Relaxed point defects in InGaAsP (R3m)

Each is one defect in a periodic cell, named by the atoms that it adds and removes. Nearby atoms may have rearranged, and its site needn't be the most stable one. Unless it was free, the lattice is the bulk crystal's, which may come from another functional.

Hf in place of one Ga atom (As12Ga11HfIn12P12, charge +1), relaxed in r2SCAN+rVV10:
48
Lattice="-8.1306 2.3471 -6.7053 -2.0326 -8.2149 -6.7053 -10.1633 1.1736 6.7053" pbc="T T T"
P -10.17 -5.875 -10.864
Ga -10.161 -3.538 -10.16
As -4.07 -7.037 -7.734
As -14.23 -3.512 -7.728
As -10.16 -3.508 -7.72
As -6.094 -3.522 -7.739
As -8.128 -0.012 -7.735
In -16.237 -4.726 -6.711
In -12.199 -4.69 -6.726
In -8.123 -4.693 -6.727
In -4.073 -4.695 -6.704
In -10.165 -1.164 -6.696
In -6.102 -1.185 -6.705
In -8.162 2.325 -6.702
P -16.294 -4.687 -4.17
P -12.308 -4.651 -4.161
P -4.031 -4.693 -4.162
P -7.997 -4.626 -4.158
P -18.304 -1.212 -4.172
P -14.236 -1.182 -4.176
P -10.167 -1.167 -4.155
P -6.083 -1.147 -4.163
P -12.191 2.335 -4.156
Hf -10.145 -5.861 -3.562
Ga -14.306 -5.894 -3.458
Ga -6.011 -5.89 -3.454
Ga -16.259 -2.347 -3.468
Ga -12.22 -2.294 -3.457
Ga -8.104 -2.272 -3.456
Ga -4.072 -2.349 -3.457
Ga -14.191 1.122 -3.457
Ga -10.162 1.172 -3.457
Ga -6.108 1.181 -3.452
As -10.161 -5.873 -1.023
As -8.124 -2.363 -1.026
As -12.213 -2.337 -1.031
As -4.057 -2.343 -1.027
As -14.228 1.151 -1.03
As -10.154 1.175 -1.021
As -6.086 1.166 -1.013
In -10.18 -3.493 -0.009
In -6.084 -3.515 -0.007
In -12.187 0.004 0.001
In -8.127 -0.016 -0.022
In -4.055 -0.007 0.009
P -8.148 -0.125 2.544
P -12.215 -0.014 2.54
Ga -10.222 -1.234 3.246

Hf in place of one Ga atom (As12Ga11HfIn12P12, charge -1, atomic moments summing to 1 μB), loosely relaxed in r2SCAN+rVV10:
48
Lattice="-8.1306 2.3471 -6.7053 -2.0326 -8.2149 -6.7053 -10.1633 1.1736 6.7053" pbc="T T T"
P -10.197 -5.892 -10.834
Ga -10.168 -3.535 -10.166
As -14.229 -3.511 -7.769
As -4.063 -7.042 -7.725
As -10.151 -3.517 -7.731
As -6.081 -3.517 -7.749
As -8.127 -0.007 -7.726
In -16.222 -4.707 -6.69
In -12.204 -4.668 -6.719
In -8.107 -4.683 -6.711
In -10.162 -1.171 -6.694
In -8.146 2.332 -6.664
P -16.307 -4.695 -4.153
P -8.124 -4.692 -4.186
P -4.031 -4.682 -4.161
P -12.311 -4.623 -4.178
P -18.316 -1.22 -4.156
P -14.238 -1.182 -4.175
P -10.165 -1.173 -4.152
P -6.069 -1.153 -4.163
P -12.199 2.346 -4.153
Hf -10.217 -5.903 -3.498
Ga -14.283 -5.847 -3.464
Ga -6.084 -5.832 -3.517
Ga -8.093 -2.354 -3.519
Ga -16.255 -2.345 -3.484
Ga -12.211 -2.312 -3.486
Ga -4.039 -2.331 -3.462
Ga -14.205 1.14 -3.485
Ga -6.109 1.172 -3.459
Ga -10.183 1.164 -3.443
As -8.121 -2.364 -1.067
As -12.19 -2.332 -1.035
As -4.061 -2.346 -1.024
As -14.211 1.169 -1.035
As -10.149 1.177 -1.003
As -6.088 1.177 -1.024
As -10.157 -5.872 -0.931
In -14.215 -3.514 -0.001
In -10.156 -3.49 0.011
In -6.1 -3.526 -0.005
In -16.245 0 -0.003
In -12.186 0.004 0.018
In -8.11 -0.033 -0.017
In -4.059 -0.002 0.01
P -8.126 -0.142 2.525
P -12.19 0.001 2.559
Ga -10.173 -1.237 3.238

Hf in place of one Ga atom (As12Ga11HfIn12P12, charge -3), loosely relaxed in r2SCAN+rVV10:
48
Lattice="-8.1306 2.3471 -6.7053 -2.0326 -8.2149 -6.7053 -10.1633 1.1736 6.7053" pbc="T T T"
P -10.232 -5.911 -10.96
Ga -10.211 -3.564 -10.237
As -10.063 -3.534 -7.814
As -5.99 -3.459 -7.785
As -4.098 -7.107 -7.695
As -13.899 -3.638 -7.653
As -8.189 -0.007 -7.687
In -16.1 -4.621 -6.768
In -7.998 -4.599 -6.675
In -10.239 -1.224 -6.723
In -11.732 -4.95 -6.447
P -16.367 -4.69 -4.212
P -4.056 -4.689 -4.183
P -18.362 -1.273 -4.209
P -10.226 -1.257 -4.201
P -14.284 -1.195 -4.214
P -6.059 -1.152 -4.18
P -12.306 2.351 -4.197
P -8.21 -4.69 -4.14
P -12.429 -4.639 -3.958
Hf -10.343 -6.038 -3.847
Ga -10.286 1.113 -3.61
Ga -16.296 -2.345 -3.535
Ga -12.291 -2.301 -3.481
Ga -4.035 -2.327 -3.495
Ga -6.141 1.178 -3.526
Ga -14.407 -5.866 -3.427
Ga -6.122 -5.821 -3.425
Ga -8.112 -2.328 -3.449
Ga -14.207 1.075 -3.448
As -9.988 -5.783 -1.158
As -10.224 1.15 -1.193
As -4.11 -2.374 -1.06
As -6.044 1.287 -1.108
As -12.158 -2.369 -1.029
As -8.074 -2.004 -0.966
As -14.196 1.2 -1.011
In -12.051 -6.962 -0.112
In -6.213 -3.578 -0.096
In -10.013 -3.433 -0.063
In -14.189 -3.555 -0.019
In -16.252 0.048 -0.017
In -12.177 -0.021 -0.013
In -4.15 -0.043 -0.018
In -8.119 0.527 0.229
P -12.199 -0.012 2.547
P -8.189 -0.33 2.727
Ga -10.266 -1.341 3.292

Hf in place of one Ga atom (As12Ga11HfIn12P12, charge -2, atomic moments summing to 0.5 μB), loosely relaxed in r2SCAN+rVV10:
48
Lattice="-8.1306 2.3471 -6.7053 -2.0326 -8.2149 -6.7053 -10.1633 1.1736 6.7053" pbc="T T T"
P -10.23 -5.912 -10.968
Ga -10.196 -3.581 -10.231
As -10.044 -3.531 -7.807
As -5.984 -3.457 -7.77
As -4.087 -7.109 -7.703
As -8.191 0.007 -7.7
As -13.909 -3.641 -7.649
In -16.106 -4.627 -6.768
In -7.984 -4.604 -6.668
In -10.233 -1.217 -6.731
In -11.743 -4.951 -6.486
P -16.358 -4.694 -4.211
P -4.058 -4.711 -4.191
P -18.35 -1.263 -4.205
P -10.229 -1.25 -4.202
P -14.28 -1.202 -4.228
P -6.105 -1.159 -4.186
P -12.297 2.333 -4.198
P -8.107 -4.67 -4.118
P -12.457 -4.64 -3.982
Hf -10.327 -5.982 -3.847
Ga -10.269 1.114 -3.608
Ga -16.287 -2.356 -3.498
Ga -4.077 -2.353 -3.499
Ga -12.296 -2.306 -3.46
Ga -6.153 1.178 -3.527
Ga -14.416 -5.892 -3.427
Ga -6.078 -5.865 -3.402
Ga -8.127 -2.319 -3.402
Ga -14.234 1.066 -3.449
As -9.979 -5.767 -1.161
As -10.224 1.135 -1.194
As -4.109 -2.374 -1.064
As -6.035 1.29 -1.107
As -12.162 -2.365 -1.021
As -14.211 1.201 -1.015
As -8.08 -2 -0.943
In -12.043 -6.957 -0.122
In -6.205 -3.575 -0.115
In -10.022 -3.428 -0.059
In -14.189 -3.565 -0.026
In -12.192 -0.014 -0.02
In -4.138 -0.042 -0.025
In -16.268 0.052 -0.024
In -8.114 0.54 0.221
P -12.231 -0.027 2.535
P -8.21 -0.282 2.728
Ga -10.279 -1.33 3.284

Hf in place of one Ga atom (As12Ga11HfIn12P12, atomic moments summing to 0.5 μB), relaxed in r2SCAN+rVV10:
48
Lattice="-8.1306 2.3471 -6.7053 -2.0326 -8.2149 -6.7053 -10.1633 1.1736 6.7053" pbc="T T T"
P -10.178 -5.878 -10.846
Ga -10.154 -3.526 -10.164
As -14.234 -3.502 -7.76
As -4.073 -7.034 -7.731
As -10.163 -3.513 -7.727
As -6.107 -3.531 -7.723
As -8.124 -0.016 -7.73
In -16.223 -4.718 -6.708
In -12.216 -4.677 -6.734
In -8.146 -4.706 -6.707
In -4.064 -4.687 -6.701
In -14.222 -1.173 -6.699
In -10.162 -1.17 -6.694
In -6.088 -1.183 -6.701
In -8.178 2.316 -6.678
P -16.296 -4.681 -4.166
P -8.082 -4.67 -4.157
P -4.018 -4.678 -4.16
P -12.305 -4.633 -4.185
P -18.3 -1.214 -4.168
P -14.229 -1.179 -4.162
P -10.16 -1.171 -4.154
P -6.061 -1.144 -4.159
P -12.195 2.348 -4.154
Ga -14.289 -5.868 -3.468
Hf -10.19 -5.89 -3.494
Ga -6.05 -5.843 -3.502
Ga -16.258 -2.346 -3.466
Ga -12.202 -2.303 -3.476
Ga -8.087 -2.322 -3.505
Ga -4.046 -2.336 -3.456
Ga -14.191 1.14 -3.477
Ga -10.175 1.169 -3.453
Ga -6.097 1.182 -3.458
As -8.115 -2.372 -1.059
As -12.201 -2.337 -1.038
As -4.057 -2.345 -1.021
As -14.221 1.158 -1.039
As -10.153 1.175 -1.015
As -6.09 1.165 -1.021
As -10.175 -5.881 -0.943
In -10.163 -3.485 -0.004
In -12.189 0.001 0.005
In -8.123 -0.038 -0.031
In -4.06 -0.004 0.011
P -8.131 -0.134 2.518
P -12.203 -0.007 2.549
Ga -10.193 -1.23 3.238

Hf in place of one Ga atom (As12Ga11HfIn12P12, charge +1), relaxed in HSE06:
48
Lattice="-8.1306 2.3471 -6.7053 -2.0326 -8.2149 -6.7053 -10.1633 1.1736 6.7053" pbc="T T T"
P -10.175 -5.872 -10.861
Ga -10.158 -3.532 -10.164
As -4.067 -7.033 -7.724
As -14.226 -3.512 -7.725
As -10.16 -3.511 -7.72
As -6.096 -3.522 -7.736
As -8.123 -0.011 -7.728
In -16.238 -4.722 -6.713
In -12.193 -4.693 -6.723
In -8.128 -4.696 -6.732
In -4.071 -4.692 -6.703
In -10.164 -1.166 -6.701
In -6.098 -1.184 -6.703
In -8.166 2.323 -6.695
P -16.29 -4.694 -4.174
P -12.292 -4.661 -4.159
P -4.042 -4.703 -4.164
P -8.016 -4.629 -4.163
P -18.298 -1.203 -4.175
P -14.235 -1.177 -4.174
P -10.169 -1.172 -4.163
P -6.086 -1.154 -4.165
P -12.189 2.334 -4.162
Ga -14.298 -5.891 -3.452
Hf -10.143 -5.862 -3.55
Ga -6.025 -5.891 -3.455
Ga -16.258 -2.351 -3.47
Ga -4.07 -2.355 -3.464
Ga -12.218 -2.299 -3.46
Ga -8.108 -2.275 -3.453
Ga -14.194 1.13 -3.458
Ga -10.162 1.167 -3.46
Ga -6.11 1.179 -3.46
As -10.17 -5.877 -1.023
As -8.12 -2.358 -1.018
As -12.209 -2.343 -1.029
As -4.056 -2.344 -1.03
As -14.229 1.156 -1.027
As -10.157 1.174 -1.019
As -6.087 1.166 -1.017
In -10.175 -3.494 -0.009
In -6.079 -3.513 -0.004
In -12.191 0 0
In -8.126 -0.006 -0.021
In -4.056 -0.007 0.005
P -8.15 -0.109 2.545
P -12.215 -0.009 2.538
Ga -10.221 -1.227 3.25

Hf in place of one Ga atom (As12Ga11HfIn12P12, atomic moments summing to 0.5 μB), relaxed in HSE06:
48
Lattice="-8.1306 2.3471 -6.7053 -2.0326 -8.2149 -6.7053 -10.1633 1.1736 6.7053" pbc="T T T"
P -10.189 -5.88 -10.842
Ga -10.152 -3.526 -10.165
As -14.234 -3.502 -7.76
As -4.067 -7.032 -7.722
As -10.164 -3.516 -7.724
As -6.106 -3.529 -7.724
As -8.121 -0.013 -7.726
In -16.228 -4.712 -6.707
In -12.216 -4.679 -6.73
In -8.145 -4.706 -6.708
In -14.22 -1.173 -6.7
In -10.161 -1.172 -6.699
In -8.176 2.316 -6.672
P -16.291 -4.69 -4.167
P -8.077 -4.663 -4.162
P -4.024 -4.684 -4.16
P -12.294 -4.648 -4.187
P -18.297 -1.206 -4.167
P -14.229 -1.171 -4.162
P -10.164 -1.182 -4.162
P -6.062 -1.145 -4.16
P -12.194 2.346 -4.162
Ga -14.281 -5.865 -3.463
Hf -10.181 -5.884 -3.489
Ga -6.056 -5.846 -3.503
Ga -16.256 -2.35 -3.468
Ga -12.206 -2.315 -3.48
Ga -8.087 -2.323 -3.502
Ga -4.043 -2.337 -3.461
Ga -14.201 1.151 -3.477
Ga -10.181 1.158 -3.453
Ga -6.102 1.184 -3.46
As -8.114 -2.371 -1.054
As -12.199 -2.343 -1.037
As -4.059 -2.346 -1.022
As -14.223 1.164 -1.034
As -10.156 1.174 -1.013
As -6.093 1.165 -1.02
As -10.179 -5.882 -0.944
In -14.226 -3.512 0.005
In -10.16 -3.49 -0.002
In -16.25 -0.007 0.005
In -12.192 -0.002 0.002
In -8.125 -0.035 -0.029
In -4.06 -0.003 0.007
P -8.138 -0.117 2.515
P -12.199 -0.002 2.544
Ga -10.188 -1.223 3.239

Hf in place of one Ga atom (As12Ga11HfIn12P12, charge -1, atomic moments summing to 1 μB), relaxed in HSE06:
48
Lattice="-8.1306 2.3471 -6.7053 -2.0326 -8.2149 -6.7053 -10.1633 1.1736 6.7053" pbc="T T T"
P -10.205 -5.89 -10.827
Ga -10.164 -3.531 -10.163
As -14.233 -3.512 -7.774
As -6.079 -3.515 -7.756
As -4.06 -7.041 -7.717
As -10.148 -3.523 -7.724
As -8.125 -0.003 -7.719
In -16.23 -4.7 -6.691
In -12.208 -4.668 -6.715
In -8.101 -4.681 -6.702
In -10.161 -1.174 -6.697
In -8.145 2.334 -6.658
P -16.3 -4.702 -4.152
P -8.133 -4.695 -4.179
P -4.029 -4.684 -4.164
P -12.304 -4.627 -4.178
P -18.313 -1.211 -4.154
P -14.233 -1.172 -4.176
P -10.164 -1.186 -4.159
P -6.066 -1.15 -4.163
P -12.197 2.35 -4.158
Hf -10.225 -5.91 -3.498
Ga -14.274 -5.848 -3.461
Ga -6.091 -5.825 -3.524
Ga -8.088 -2.363 -3.523
Ga -16.251 -2.346 -3.494
Ga -12.212 -2.319 -3.489
Ga -4.035 -2.332 -3.466
Ga -14.209 1.15 -3.488
Ga -6.11 1.176 -3.458
Ga -10.191 1.152 -3.445
As -8.123 -2.365 -1.067
As -12.185 -2.339 -1.035
As -4.064 -2.349 -1.025
As -14.213 1.174 -1.034
As -10.152 1.177 -1
As -6.09 1.181 -1.02
As -10.162 -5.873 -0.938
In -14.215 -3.513 -0.001
In -10.151 -3.499 0.013
In -6.102 -3.527 -0.007
In -16.245 0.002 -0.001
In -12.19 0 0.014
In -8.112 -0.032 -0.013
In -4.061 -0.002 0.009
P -8.127 -0.134 2.524
P -12.188 0.003 2.552
Ga -10.17 -1.229 3.241

Hf in place of one Ga atom (As12Ga11HfIn12P12, charge -3), relaxed in HSE06:
48
Lattice="-8.1306 2.3471 -6.7053 -2.0326 -8.2149 -6.7053 -10.1633 1.1736 6.7053" pbc="T T T"
P -10.227 -5.909 -10.96
Ga -10.198 -3.556 -10.242
As -10.088 -3.527 -7.817
As -6.023 -3.48 -7.769
As -4.094 -7.092 -7.69
As -13.901 -3.637 -7.653
As -8.179 -0.009 -7.688
In -16.121 -4.595 -6.786
In -8.051 -4.632 -6.679
In -10.228 -1.222 -6.721
In -11.737 -4.952 -6.447
P -16.356 -4.683 -4.225
P -4.052 -4.684 -4.179
P -18.348 -1.267 -4.224
P -10.218 -1.26 -4.199
P -14.276 -1.187 -4.22
P -6.063 -1.154 -4.176
P -12.299 2.358 -4.194
P -8.193 -4.693 -4.149
P -12.415 -4.626 -3.971
Hf -10.33 -6.034 -3.875
Ga -10.286 1.112 -3.601
Ga -16.285 -2.341 -3.529
Ga -12.285 -2.303 -3.47
Ga -4.033 -2.323 -3.485
Ga -6.126 1.181 -3.532
Ga -14.391 -5.85 -3.425
Ga -6.12 -5.811 -3.412
Ga -8.107 -2.349 -3.435
Ga -14.208 1.088 -3.442
As -10.029 -5.801 -1.179
As -10.232 1.152 -1.181
As -6.057 1.263 -1.109
As -12.152 -2.371 -1.017
As -4.113 -2.374 -1.045
As -8.072 -2.017 -0.963
As -14.202 1.21 -1
In -12.067 -6.972 -0.104
In -6.213 -3.585 -0.094
In -10.006 -3.46 -0.081
In -14.194 -3.542 -0.014
In -16.25 0.036 -0.011
In -12.182 -0.018 -0.004
In -4.145 -0.031 -0.015
In -8.133 0.509 0.219
P -12.195 -0.002 2.553
P -8.176 -0.324 2.704
Ga -10.252 -1.332 3.286

Hf in place of one Ga atom (As12Ga11HfIn12P12, charge -2, atomic moments summing to 0.5 μB), relaxed in HSE06:
48
Lattice="-8.1306 2.3471 -6.7053 -2.0326 -8.2149 -6.7053 -10.1633 1.1736 6.7053" pbc="T T T"
P -10.224 -5.905 -10.964
Ga -10.185 -3.57 -10.228
As -10.07 -3.53 -7.801
As -6.022 -3.479 -7.758
As -4.084 -7.093 -7.701
As -8.181 0.003 -7.7
As -13.924 -3.638 -7.649
In -16.135 -4.606 -6.783
In -8.038 -4.641 -6.667
In -10.222 -1.217 -6.728
In -11.768 -4.95 -6.495
P -16.35 -4.692 -4.221
P -4.054 -4.704 -4.186
P -18.337 -1.26 -4.218
P -14.269 -1.197 -4.231
P -10.209 -1.25 -4.198
P -6.097 -1.16 -4.185
P -12.287 2.343 -4.198
P -8.093 -4.666 -4.121
P -12.44 -4.623 -3.999
Hf -10.312 -5.973 -3.88
Ga -10.265 1.115 -3.599
Ga -16.275 -2.356 -3.497
Ga -12.281 -2.304 -3.456
Ga -4.066 -2.348 -3.488
Ga -6.144 1.18 -3.527
Ga -14.395 -5.875 -3.429
Ga -6.079 -5.855 -3.395
Ga -8.111 -2.331 -3.39
Ga -14.23 1.075 -3.448
As -10.026 -5.79 -1.182
As -10.234 1.132 -1.183
As -6.05 1.262 -1.102
As -12.158 -2.37 -1.015
As -4.109 -2.374 -1.049
As -14.218 1.21 -1.009
As -8.083 -2.013 -0.939
In -12.064 -6.969 -0.112
In -6.204 -3.576 -0.109
In -10.019 -3.458 -0.075
In -14.197 -3.551 -0.022
In -16.266 0.039 -0.02
In -12.203 -0.015 -0.013
In -4.13 -0.031 -0.023
In -8.132 0.522 0.214
P -12.216 -0.016 2.54
P -8.191 -0.274 2.71
Ga -10.257 -1.323 3.28

W in place of one In atom (As12Ga12In11P12W, charge +3), loosely relaxed in r2SCAN+rVV10:
48
Lattice="-8.1306 2.3471 -6.7053 -2.0326 -8.2149 -6.7053 -10.1633 1.1736 6.7053" pbc="T T T"
P -10.154 -5.866 -10.96
Ga -10.181 -3.466 -10.206
As -10.19 -3.472 -7.758
As -3.847 -7.169 -7.71
As -6.206 -3.583 -7.745
As -14.304 -3.49 -7.733
As -8.13 0.251 -7.713
In -8.253 -4.761 -6.701
W -20.281 -4.672 -6.654
In -16.261 -4.747 -6.654
In -4.112 -4.653 -6.697
In -12.255 -4.644 -6.717
In -14.192 -1.153 -6.68
In -6.079 -1.237 -6.698
In -10.173 -1.147 -6.673
P -12.195 -4.674 -4.157
P -8.161 -4.714 -4.155
P -4.101 -4.692 -4.163
P -6.112 -1.206 -4.164
P -16.239 -4.699 -4.115
P -18.286 -1.151 -4.114
P -14.227 -1.171 -4.145
P -10.157 -1.178 -4.142
P -12.199 2.351 -4.141
Ga -14.187 -5.88 -3.547
Ga -10.18 -5.871 -3.539
Ga -6.12 -5.872 -3.465
Ga -8.141 -2.367 -3.466
Ga -16.247 -2.339 -3.467
Ga -12.198 -2.332 -3.463
Ga -4.062 -2.346 -3.504
Ga -6.055 1.128 -3.495
Ga -14.221 1.166 -3.462
Ga -10.189 1.16 -3.467
As -4.034 -2.331 -1.064
As -10.296 -5.935 -0.974
As -8.139 -2.423 -1.028
As -12.211 -2.341 -1.027
As -6.063 1.129 -1.048
As -14.231 1.163 -1.028
As -10.071 1.226 -1.029
In -8.112 -0.072 -0.009
In -12.14 0.034 -0.046
In -4.043 -0.026 0.035
In -10.208 -3.482 0.051
P -12.185 0.005 2.523
P -8.112 -0.001 2.549
Ga -10.151 -1.131 3.155

W in place of one In atom (As12Ga12In11P12W, charge +1, atomic moments summing to 1.7 μB), loosely relaxed in r2SCAN+rVV10:
48
Lattice="-8.1306 2.3471 -6.7053 -2.0326 -8.2149 -6.7053 -10.1633 1.1736 6.7053" pbc="T T T"
P -10.151 -5.86 -10.97
Ga -10.169 -3.5 -10.187
As -3.927 -7.127 -7.696
As -6.152 -3.552 -7.734
As -14.271 -3.514 -7.733
As -10.172 -3.485 -7.744
As -8.137 0.164 -7.696
W -20.284 -4.669 -6.674
In -16.264 -4.729 -6.67
In -12.218 -4.665 -6.718
In -8.193 -4.732 -6.707
In -4.091 -4.693 -6.714
In -14.229 -1.174 -6.694
In -6.11 -1.196 -6.715
In -10.171 -1.139 -6.703
P -12.192 -4.685 -4.164
P -8.152 -4.709 -4.156
P -4.087 -4.697 -4.17
P -14.231 -1.174 -4.154
P -10.164 -1.173 -4.163
P -6.11 -1.191 -4.171
P -12.196 2.343 -4.163
P -16.243 -4.703 -4.124
P -18.29 -1.15 -4.126
Ga -14.192 -5.883 -3.488
Ga -10.174 -5.871 -3.482
Ga -6.107 -5.875 -3.468
Ga -8.138 -2.355 -3.469
Ga -4.071 -2.35 -3.493
Ga -16.257 -2.346 -3.459
Ga -12.193 -2.338 -3.461
Ga -14.222 1.174 -3.462
Ga -10.157 1.175 -3.479
Ga -6.088 1.156 -3.48
As -4.074 -2.351 -1.054
As -10.241 -5.912 -0.971
As -8.146 -2.391 -1.029
As -12.214 -2.341 -1.026
As -6.072 1.147 -1.037
As -14.235 1.16 -1.026
As -10.111 1.203 -1.036
In -10.198 -3.504 0.032
In -12.165 0.021 -0.038
In -8.117 -0.037 -0.014
In -4.039 -0.024 0.003
P -12.198 0 2.516
P -8.122 0.003 2.54
Ga -10.159 -1.132 3.215

W in place of one In atom (As12Ga12In11P12W, charge -1), loosely relaxed in r2SCAN+rVV10:
48
Lattice="-8.1306 2.3471 -6.7053 -2.0326 -8.2149 -6.7053 -10.1633 1.1736 6.7053" pbc="T T T"
P -10.156 -5.841 -11.172
Ga -10.148 -3.575 -10.203
As -3.98 -7.086 -7.658
As -14.231 -3.51 -7.716
As -10.168 -3.505 -7.743
As -6.111 -3.515 -7.724
As -8.132 0.114 -7.659
In -16.27 -4.672 -6.672
In -12.189 -4.694 -6.688
In -8.152 -4.69 -6.697
In -4.075 -4.687 -6.685
In -14.23 -1.163 -6.69
In -10.167 -1.163 -6.695
In -6.1 -1.165 -6.685
P -8.123 -4.675 -4.151
P -10.169 -1.161 -4.152
P -12.206 2.362 -4.155
P -16.25 -4.676 -4.126
P -12.189 -4.682 -4.145
P -4.065 -4.682 -4.144
P -14.224 -1.155 -4.144
P -6.1 -1.156 -4.143
P -18.288 -1.148 -4.126
Ga -6.089 -5.852 -3.458
Ga -16.257 -2.329 -3.456
Ga -8.128 -2.323 -3.461
Ga -4.074 -2.336 -3.462
Ga -14.224 1.201 -3.452
Ga -10.103 1.23 -3.519
Ga -6.154 1.242 -3.506
Ga -14.215 -5.854 -3.424
Ga -10.143 -5.836 -3.42
Ga -12.183 -2.331 -3.449
As -12.199 -2.333 -1.006
As -8.132 -2.337 -1.012
As -4.072 -2.335 -1.022
As -14.229 1.192 -1.008
As -10.154 1.191 -1.049
As -6.109 1.192 -1.045
As -10.246 -5.898 -0.947
W -12.181 -7.025 -0.073
In -10.163 -3.511 0.034
In -12.185 0.021 0.005
In -8.139 0.022 0.016
In -4.084 0.016 0.005
P -12.207 0.009 2.549
P -8.131 0.026 2.561
Ga -10.158 -1.143 3.281

W in place of one In atom (As12Ga12In11P12W, charge -3), loosely relaxed in r2SCAN+rVV10:
48
Lattice="-8.1306 2.3471 -6.7053 -2.0326 -8.2149 -6.7053 -10.1633 1.1736 6.7053" pbc="T T T"
W -10.069 -5.829 -12.412
Ga -10.083 -3.584 -10.997
P -10.334 -5.999 -10.176
As -10.119 -3.485 -8.012
As -6.179 -3.583 -7.762
As -14.132 -3.529 -7.756
As -3.712 -7.25 -7.464
As -8.124 0.387 -7.463
In -8.266 -4.79 -6.764
In -4.128 -4.784 -6.801
In -12.037 -4.694 -6.753
In -10.061 -1.223 -6.79
In -6.194 -1.205 -6.804
In -16.181 -4.656 -6.717
Ga -6.092 1.249 -4.317
P -4.092 -4.663 -4.24
P -10.214 -1.294 -4.207
P -14.233 -1.188 -4.156
P -6.07 -1.235 -4.242
P -12.309 2.345 -4.199
P -12.133 -4.758 -4.134
P -16.077 -4.725 -4.142
P -8.157 -4.721 -4.14
P -18.218 -1.02 -4.138
Ga -10.363 1.043 -3.61
Ga -6.077 -5.842 -3.502
Ga -16.273 -2.366 -3.492
Ga -8.091 -2.356 -3.503
Ga -4.098 -2.381 -3.454
Ga -12.208 -2.42 -3.447
Ga -14.282 1.182 -3.445
Ga -14.108 -5.914 -3.268
Ga -10.153 -5.879 -3.206
As -6.024 1.168 -1.302
As -8.082 -2.283 -1.052
As -12.199 -2.373 -0.997
As -4.017 -2.332 -1.011
As -10.211 1.126 -1.04
As -14.24 1.163 -0.995
As -10.318 -5.974 -0.665
In -4.039 0.092 -0.074
In -10.084 -3.496 -0.008
In -6.064 -3.514 -0.02
In -8.03 0.113 -0.046
In -12.208 -0.022 0.075
P -12.203 -0.017 2.629
P -8.143 0.06 2.571
Ga -10.133 -1.065 3.438

W in place of one In atom (As12Ga12In11P12W, charge -2, atomic moments summing to 0.9 μB), loosely relaxed in r2SCAN+rVV10:
48
Lattice="-8.1306 2.3471 -6.7053 -2.0326 -8.2149 -6.7053 -10.1633 1.1736 6.7053" pbc="T T T"
W -10.091 -5.841 -12.538
Ga -10.089 -3.566 -10.862
P -10.435 -6.039 -10.304
As -10.106 -3.461 -8
As -6.163 -3.573 -7.762
As -14.146 -3.525 -7.756
As -3.711 -7.237 -7.506
As -8.109 0.382 -7.506
In -8.25 -4.776 -6.773
In -4.115 -4.77 -6.79
In -12.044 -4.662 -6.76
In -10.065 -1.193 -6.769
In -6.174 -1.201 -6.79
In -16.196 -4.66 -6.716
In -14.192 -1.17 -6.719
P -12.13 -4.75 -4.154
P -8.149 -4.719 -4.159
P -4.088 -4.66 -4.237
P -10.213 -1.278 -4.189
P -14.223 -1.186 -4.158
P -6.07 -1.232 -4.238
Ga -6.086 1.24 -4.154
P -12.3 2.338 -4.19
P -16.086 -4.709 -4.147
P -18.208 -1.039 -4.148
Ga -6.075 -5.847 -3.494
Ga -16.254 -2.357 -3.491
Ga -8.092 -2.357 -3.493
Ga -4.084 -2.37 -3.451
Ga -14.286 1.177 -3.452
Ga -12.209 -2.422 -3.449
Ga -10.45 0.996 -3.447
Ga -14.106 -5.901 -3.308
Ga -10.148 -5.878 -3.254
As -6.005 1.174 -1.297
As -8.079 -2.3 -1.051
As -12.191 -2.377 -1.002
As -4.017 -2.335 -1.015
As -10.21 1.131 -0.969
As -14.237 1.169 -1.004
As -10.309 -5.972 -0.73
In -8.013 0.09 -0.059
In -4.022 0.072 -0.065
In -10.088 -3.51 -0.013
In -12.231 -0.037 0.081
P -8.134 0.057 2.548
P -12.196 -0.013 2.627
Ga -10.121 -1.073 3.396

W in place of one In atom (As12Ga12In11P12W, atomic moments summing to 2.4 μB), loosely relaxed in r2SCAN+rVV10:
48
Lattice="-8.1306 2.3471 -6.7053 -2.0326 -8.2149 -6.7053 -10.1633 1.1736 6.7053" pbc="T T T"
W -10.119 -5.844 -13.205
P -10.162 -5.862 -10.798
Ga -10.167 -3.488 -10.169
As -3.868 -7.163 -7.716
As -14.281 -3.517 -7.746
As -6.138 -3.545 -7.747
As -10.172 -3.446 -7.726
As -8.133 0.227 -7.717
In -16.307 -4.713 -6.705
In -12.219 -4.655 -6.727
In -8.188 -4.726 -6.734
In -4.089 -4.74 -6.741
In -6.143 -1.173 -6.742
In -10.13 -1.092 -6.704
P -16.251 -4.702 -4.153
P -12.195 -4.692 -4.18
P -8.137 -4.696 -4.183
P -4.078 -4.695 -4.184
P -18.299 -1.16 -4.155
P -14.231 -1.175 -4.166
P -10.167 -1.163 -4.16
P -6.105 -1.184 -4.185
P -12.194 2.345 -4.162
Ga -14.207 -5.877 -3.475
Ga -10.163 -5.87 -3.479
Ga -6.105 -5.861 -3.482
Ga -12.194 -2.351 -3.47
Ga -8.13 -2.351 -3.485
Ga -16.268 -2.349 -3.474
Ga -4.071 -2.349 -3.495
Ga -14.23 1.177 -3.472
Ga -6.072 1.156 -3.465
Ga -10.174 1.173 -3.444
As -4.07 -2.349 -1.053
As -10.299 -5.951 -1.002
As -8.156 -2.397 -1.044
As -12.216 -2.344 -1.033
As -6.044 1.131 -1.022
As -14.233 1.155 -1.033
As -10.129 1.193 -1.005
In -10.205 -3.557 -0.003
In -6.098 -3.519 -0.005
In -12.181 0.006 -0.018
In -8.11 -0.043 -0.023
In -3.984 -0.01 -0.002
P -12.203 -0.005 2.521
P -8.127 -0.001 2.523
Ga -10.159 -1.152 3.232
